Relaxed point defects in Sm3Cu3Sb4 (I-43d)

Each is one defect in a periodic cell, named by the atoms that it adds and removes. Nearby atoms may have rearranged, and its site needn't be the most stable one. Unless it was free, the lattice is the bulk crystal's, which may come from another functional.

Mg in place of one Cu atom (Cu17MgSb24Sm18, charge +1), relaxed in r2SCAN:
60
Lattice="0 0 -9.661 0 9.661 0 14.4915 4.8305 -4.8305" pbc="T T T"
Sb 13.723 8.9 -13.73
Sb 11.312 12.843 -12.844
Sm 8.428 4.837 -12.089
Cu 13.298 4.815 -12.071
Sm 10.883 9.658 -12.073
Sb 11.338 6.471 -11.318
Sb 8.012 8.009 -11.293
Sm 4.815 7.244 -10.89
Cu 9.676 12.107 -10.897
Sb 5.58 4.069 -10.433
Sb 4.064 10.422 -10.441
Sb 13.745 10.427 -10.444
Sm 7.197 10.965 -9.77
Sm 2.406 3.616 -9.66
Cu 7.241 6.019 -9.666
Cu 2.429 8.453 -9.68
Cu 12.119 8.455 -9.68
Sm 12.092 13.286 -9.672
Sb 10.455 10.464 -8.955
Sb 0.76 0.764 -8.904
Sb 8.876 4.051 -8.907
Sm 9.71 7.154 -8.559
Cu 4.823 2.408 -8.457
Sm 0.01 7.248 -8.469
Sb 3.171 6.483 -8.023
Sb 12.854 6.484 -8.011
Sb 6.426 7.96 -8.04
Cu 1.206 4.845 -7.268
Cu 10.878 4.839 -7.27
Sm 3.581 9.666 -7.259
Sm 13.276 9.667 -7.258
Sm 5.983 4.826 -7.249
Mg 8.455 9.649 -7.248
Sb 3.162 3.184 -6.485
Sb 6.454 11.356 -6.461
Sb 12.84 12.837 -6.495
Sm 0.011 2.421 -6.054
Cu 4.813 7.258 -6.042
Sm 9.707 12.175 -5.961
Sb 8.901 5.614 -5.605
Sb 0.771 8.895 -5.598
Sb 10.467 8.861 -5.542
Cu 2.418 1.215 -4.821
Cu 7.253 3.649 -4.836
Sm 2.406 6.031 -4.837
Sm 12.091 6.019 -4.829
Cu 12.107 10.872 -4.818
Sm 7.201 8.341 -4.735
Sb 5.568 5.587 -4.075
Sb 4.041 8.903 -4.075
Sm 4.815 2.421 -3.632
Cu 0.021 7.235 -3.63
Cu 9.689 7.222 -3.599
Sb 1.635 3.176 -3.178
Sb 8.023 11.315 -3.215
Cu 3.611 4.814 -2.412
Sm 1.185 9.656 -2.417
Cu 6.028 9.671 -2.44
Sb 1.658 6.472 -1.659
Cu 0.009 2.432 -1.204
